Relaxed structures from a DFT study of the bcc Mo(110) / I4/mmm Pt2Si(112) junction

They can include metastable forms and reference structures, such as a clean host or a free molecule. Learned potentials proposed many of the starting structures, and made any amorphous part.

The stack (30 Mo, 20 Pt and 10 Si atoms), relaxed in r2SCAN under constraints:
60
Lattice="5.5174 0 0 0 7.94 0 0 0 33" pbc="T T F"
Mo 0.92 1.323 6.5
Mo 3.678 1.323 6.5
Mo 0 3.97 6.5
Mo 2.759 3.97 6.5
Mo 1.839 6.617 6.5
Mo 4.598 6.617 6.5
Mo 0 0 8.69
Mo 2.759 0 8.69
Mo 1.839 2.647 8.69
Mo 4.598 2.647 8.69
Mo 0.92 5.293 8.69
Mo 3.678 5.293 8.69
Mo 0.926 1.315 10.884
Mo 3.683 1.317 10.88
Mo 2.753 3.976 10.88
Mo 5.511 3.978 10.884
Mo 1.842 6.614 10.888
Mo 4.595 6.62 10.888
Mo 4.59 2.64 13.035
Mo 1.847 2.653 13.034
Mo 2.755 0.01 13.107
Mo 0.927 5.299 13.087
Mo 3.681 5.284 13.106
Mo 5.508 7.934 13.087
Mo 0.83 1.335 15.171
Mo 3.585 1.323 15.207
Mo 0.086 3.958 15.167
Mo 2.85 3.97 15.207
Mo 1.845 6.588 15.297
Mo 4.591 6.643 15.299
Si 0.463 2.647 17.426
Pt 1.977 0.593 17.497
Pt 4.68 0.632 17.549
Pt 1.764 4.659 17.55
Pt 4.468 4.694 17.501
Si 0.462 6.615 17.535
Si 3.251 0.674 19.586
Pt 1.823 2.634 19.552
Pt 4.616 2.67 19.553
Si 3.188 4.633 19.588
Pt 1.83 6.633 19.643
Pt 4.61 6.615 19.642
Pt 1.859 0.7 21.653
Pt 4.595 0.699 21.655
Si 0.462 2.671 21.659
Pt 1.846 4.642 21.655
Pt 4.582 4.642 21.653
Si 0.462 6.64 21.697
Si 3.221 0.721 23.725
Pt 1.83 2.706 23.725
Pt 4.612 2.706 23.725
Si 3.221 4.691 23.725
Pt 1.83 6.676 23.725
Pt 4.612 6.676 23.725
Pt 1.853 0.859 25.806
Pt 4.589 0.859 25.806
Si 0.462 2.844 25.806
Pt 1.853 4.829 25.806
Pt 4.589 4.829 25.806
Si 0.462 6.814 25.806

The stack (30 Mo, 20 Pt and 10 Si atoms), relaxed in r2SCAN under constraints:
60
Lattice="5.5174 0 0 0 7.94 0 0 0 33" pbc="T T F"
Mo 0.92 1.323 6.5
Mo 3.678 1.323 6.5
Mo 0 3.97 6.5
Mo 2.759 3.97 6.5
Mo 1.839 6.617 6.5
Mo 4.598 6.617 6.5
Mo 0 0 8.69
Mo 2.759 0 8.69
Mo 1.839 2.647 8.69
Mo 4.598 2.647 8.69
Mo 0.92 5.293 8.69
Mo 3.678 5.293 8.69
Mo 0.919 1.315 10.88
Mo 3.674 1.317 10.885
Mo 2.756 3.97 10.879
Mo 5.513 3.971 10.882
Mo 1.833 6.615 10.892
Mo 4.592 6.62 10.881
Mo 1.826 2.654 13.066
Mo 4.591 2.654 13.05
Mo 0.919 5.316 13.061
Mo 3.658 5.295 13.081
Mo 2.759 7.935 13.101
Mo 5.512 7.939 13.084
Mo 0.86 1.323 15.192
Mo 3.651 1.298 15.215
Mo 2.735 3.908 15.185
Mo 0.005 4.05 15.188
Mo 1.773 6.594 15.33
Mo 4.629 6.623 15.297
Si 3.507 5.317 17.205
Pt 4.427 3.003 17.313
Si 2.029 2.167 17.392
Pt 1.272 4.512 17.494
Pt 3.285 7.832 17.495
Pt 0.576 7.902 17.498
Pt 0.603 1.992 19.475
Si 4.748 3.981 19.536
Pt 3.319 5.906 19.543
Si 4.73 7.898 19.532
Pt 3.318 1.887 19.588
Pt 0.601 5.966 19.649
Pt 0.548 0.02 21.643
Si 1.954 1.964 21.627
Pt 0.561 3.929 21.628
Pt 3.345 3.948 21.601
Pt 3.333 7.901 21.638
Si 1.934 5.936 21.673
Si 4.697 0.006 23.696
Pt 0.57 1.991 23.696
Pt 3.306 1.991 23.696
Si 4.697 3.976 23.696
Pt 0.57 5.961 23.696
Pt 3.306 5.961 23.696
Pt 0.547 0.144 25.777
Pt 3.329 0.144 25.777
Si 1.938 2.129 25.777
Pt 0.547 4.114 25.777
Pt 3.329 4.114 25.777
Si 1.938 6.099 25.777

The stack (30 Mo, 20 Pt and 10 Si atoms), relaxed in r2SCAN under constraints:
60
Lattice="5.5174 0 0 0 7.94 0 0 0 33" pbc="T T F"
Mo 0.92 1.323 6.5
Mo 3.678 1.323 6.5
Mo 0 3.97 6.5
Mo 2.759 3.97 6.5
Mo 1.839 6.617 6.5
Mo 4.598 6.617 6.5
Mo 0 0 8.69
Mo 2.759 0 8.69
Mo 1.839 2.647 8.69
Mo 4.598 2.647 8.69
Mo 0.92 5.293 8.69
Mo 3.678 5.293 8.69
Mo 0.918 1.321 10.88
Mo 3.675 1.323 10.882
Mo 2.754 3.971 10.881
Mo 5.512 3.966 10.893
Mo 1.837 6.609 10.886
Mo 4.597 6.608 10.882
Mo 2.755 0.007 13.055
Mo 5.505 0.005 13.068
Mo 1.824 2.644 13.082
Mo 4.603 2.664 13.062
Mo 0.921 5.282 13.1
Mo 3.677 5.289 13.088
Mo 0.901 1.26 15.189
Mo 3.689 1.409 15.197
Mo 1.799 6.58 15.207
Mo 4.534 6.616 15.194
Mo 5.463 3.936 15.333
Mo 2.802 3.97 15.298
Si 1.669 2.656 17.211
Pt 2.594 0.326 17.304
Si 0.232 7.398 17.396
Pt 4.972 1.783 17.525
Pt 1.503 5.157 17.508
Pt 4.306 5.251 17.505
Si 2.977 1.321 19.524
Si 2.948 5.235 19.545
Pt 4.341 7.276 19.488
Pt 1.545 3.238 19.554
Pt 1.543 7.166 19.602
Pt 4.344 3.309 19.653
Pt 1.572 1.288 21.609
Pt 4.302 1.271 21.632
Pt 1.554 5.241 21.649
Pt 4.289 5.3 21.648
Si 0.177 7.247 21.638
Si 0.158 3.274 21.68
Si 2.92 1.317 23.704
Pt 1.53 3.302 23.704
Pt 4.311 3.302 23.704
Si 2.92 5.287 23.704
Pt 1.53 7.272 23.704
Pt 4.311 7.272 23.704
Pt 1.553 1.455 25.785
Pt 4.288 1.455 25.785
Si 0.162 3.44 25.785
Pt 1.553 5.425 25.785
Pt 4.288 5.425 25.785
Si 0.162 7.41 25.785

The stack (30 Mo, 20 Pt and 10 Si atoms), relaxed in r2SCAN under constraints:
60
Lattice="5.5174 0 0 0 7.94 0 0 0 33" pbc="T T F"
Mo 0.92 1.323 6.5
Mo 3.678 1.323 6.5
Mo 0 3.97 6.5
Mo 2.759 3.97 6.5
Mo 1.839 6.617 6.5
Mo 4.598 6.617 6.5
Mo 0 0 8.69
Mo 2.759 0 8.69
Mo 1.839 2.647 8.69
Mo 4.598 2.647 8.69
Mo 0.92 5.293 8.69
Mo 3.678 5.293 8.69
Mo 0.919 1.315 10.886
Mo 3.682 1.315 10.888
Mo 0.002 3.978 10.869
Mo 2.748 3.979 10.882
Mo 1.837 6.62 10.885
Mo 4.599 6.616 10.889
Mo 4.572 2.647 13.031
Mo 1.821 2.655 13.05
Mo 0.899 5.318 13.096
Mo 3.672 5.316 13.057
Mo 0.017 7.926 13.119
Mo 2.772 7.935 13.082
Mo 5.382 3.911 15.142
Mo 0.963 1.405 15.214
Mo 3.725 1.382 15.178
Mo 2.67 3.988 15.221
Mo 1.975 6.651 15.303
Mo 4.507 6.555 15.386
Pt 0.881 5.091 17.224
Pt 0.534 7.74 17.295
Si 3.538 0.197 17.466
Pt 2.368 2.391 17.497
Pt 5.125 2.406 17.496
Si 3.774 4.548 17.451
Pt 2.268 0.415 19.54
Pt 2.316 4.444 19.536
Si 0.853 6.412 19.463
Si 0.918 2.439 19.589
Pt 5.03 4.413 19.597
Pt 4.982 0.49 19.688
Pt 2.244 2.466 21.649
Pt 2.229 6.427 21.611
Pt 5.028 6.417 21.641
Si 3.614 0.469 21.682
Pt 5.022 2.473 21.679
Si 3.631 4.453 21.651
Pt 2.266 0.51 23.712
Pt 5.001 0.51 23.712
Si 0.875 2.495 23.712
Pt 2.266 4.48 23.712
Pt 5.001 4.48 23.712
Si 0.875 6.465 23.712
Si 3.633 0.648 25.793
Pt 2.242 2.633 25.793
Pt 5.024 2.633 25.793
Si 3.633 4.618 25.793
Pt 2.242 6.603 25.793
Pt 5.024 6.603 25.793

One of the parted halves (30 Mo atoms), relaxed in r2SCAN with the first 12 atoms held:
30
Lattice="5.5174 0 0 0 7.94 0 0 0 33" pbc="T T F"
Mo 0.92 1.323 6.5
Mo 3.678 1.323 6.5
Mo 0 3.97 6.5
Mo 2.759 3.97 6.5
Mo 1.839 6.617 6.5
Mo 4.598 6.617 6.5
Mo 0 0 8.69
Mo 2.759 0 8.69
Mo 1.839 2.647 8.69
Mo 4.598 2.647 8.69
Mo 0.92 5.293 8.69
Mo 3.678 5.293 8.69
Mo 0.92 1.325 10.884
Mo 3.677 1.322 10.884
Mo 2.76 3.971 10.884
Mo 5.516 3.968 10.884
Mo 1.838 6.615 10.884
Mo 4.599 6.618 10.884
Mo 0 0 13.097
Mo 2.758 0 13.097
Mo 1.839 2.647 13.097
Mo 4.597 2.646 13.097
Mo 0.919 5.292 13.097
Mo 3.679 5.294 13.097
Mo 0.918 1.325 15.161
Mo 3.677 1.32 15.16
Mo 2.759 3.971 15.16
Mo 5.515 3.966 15.161
Mo 1.839 6.615 15.161
Mo 4.599 6.618 15.161

One of the parted halves (20 Pt and 10 Si atoms), relaxed in r2SCAN with the first 12 atoms held:
30
Lattice="5.5174 0 0 0 7.94 0 0 0 33" pbc="T T F"
Si 3.221 0.721 23.725
Pt 1.83 2.706 23.725
Pt 4.612 2.706 23.725
Si 3.221 4.691 23.725
Pt 1.83 6.676 23.725
Pt 4.612 6.676 23.725
Pt 1.853 0.859 25.806
Pt 4.589 0.859 25.806
Si 0.462 2.844 25.806
Pt 1.853 4.829 25.806
Pt 4.589 4.829 25.806
Si 0.462 6.814 25.806
Si 0.46 2.648 17.489
Si 0.462 6.617 17.489
Pt 1.818 0.663 17.595
Pt 4.624 0.662 17.597
Pt 1.82 4.632 17.594
Pt 4.626 4.633 17.6
Si 3.219 0.672 19.553
Pt 1.83 2.657 19.617
Pt 4.607 2.656 19.618
Si 3.219 4.642 19.553
Pt 1.83 6.626 19.616
Pt 4.606 6.627 19.619
Pt 1.856 0.688 21.655
Pt 4.584 0.687 21.656
Si 0.462 2.673 21.673
Pt 1.856 4.659 21.656
Pt 4.585 4.657 21.655
Si 0.461 6.643 21.673
